Relaxed crystal structures

SrPb (Pm-3m), relaxed in LDA:
{"group": "Pm-3m", "cell": {"a": 3.997}, "sites": [["Sr", "1a", 0, 0, 0], ["Pb", "1b", 0.5, 0.5, 0.5]]}

Sr3Tl (Pm-3m), relaxed in r2SCAN:
{"group": "Pm-3m", "cell": {"a": 5.44}, "sites": [["Tl", "1a", 0, 0, 0], ["Sr", "3c", 0, 0.5, 0.5]]}

SrGa (Pm-3m), relaxed in LDA:
{"group": "Pm-3m", "cell": {"a": 3.768}, "sites": [["Sr", "1a", 0, 0, 0], ["Ga", "1b", 0.5, 0.5, 0.5]]}

SrBi (Pm-3m), relaxed in LDA:
{"group": "Pm-3m", "cell": {"a": 4.027}, "sites": [["Sr", "1a", 0, 0, 0], ["Bi", "1b", 0.5, 0.5, 0.5]]}

Sr4Bi3Te (Pm-3m), relaxed in r2SCAN:
{"group": "Pm-3m", "cell": {"a": 6.809}, "sites": [["Sr", "1a", 0, 0, 0], ["Sr", "3c", 0, 0.5, 0.5], ["Te", "1b", 0.5, 0.5, 0.5], ["Bi", "3d", 0.5, 0, 0]]}

SrTl (Pm-3m), relaxed in LDA:
{"group": "Pm-3m", "cell": {"a": 3.951}, "sites": [["Sr", "1a", 0, 0, 0], ["Tl", "1b", 0.5, 0.5, 0.5]]}
